Relaxed crystal structures

ThMg (P4/nmm), relaxed in r2SCAN:
{"group": "P4/nmm", "origin": 2, "cell": {"a": 3.405, "c": 9.729}, "sites": [["Th", "2c", 0.25, 0.25, 0.1403], ["Mg", "2c", 0.25, 0.25, 0.6013]]}

ThMg (P4/nmm), relaxed in PBEsol:
{"group": "P4/nmm", "origin": 2, "cell": {"a": 3.348, "c": 9.714}, "sites": [["Th", "2c", 0.25, 0.25, 0.1374], ["Mg", "2c", 0.25, 0.25, 0.6048]]}

HoMgSn (I4/mmm), relaxed in r2SCAN:
{"group": "I4/mmm", "cell": {"a": 4.366, "c": 15.797}, "sites": [["Ho", "4e", 0, 0, 0.1673], ["Mg", "4c", 0, 0.5, 0], ["Sn", "4e", 0, 0, 0.3641]]}

Mg2ZrSn (Fm-3m), relaxed in r2SCAN:
{"group": "Fm-3m", "cell": {"a": 7.055}, "sites": [["Mg", "8c", 0.25, 0.25, 0.25], ["Zr", "4a", 0, 0, 0], ["Sn", "4b", 0.5, 0.5, 0.5]]}
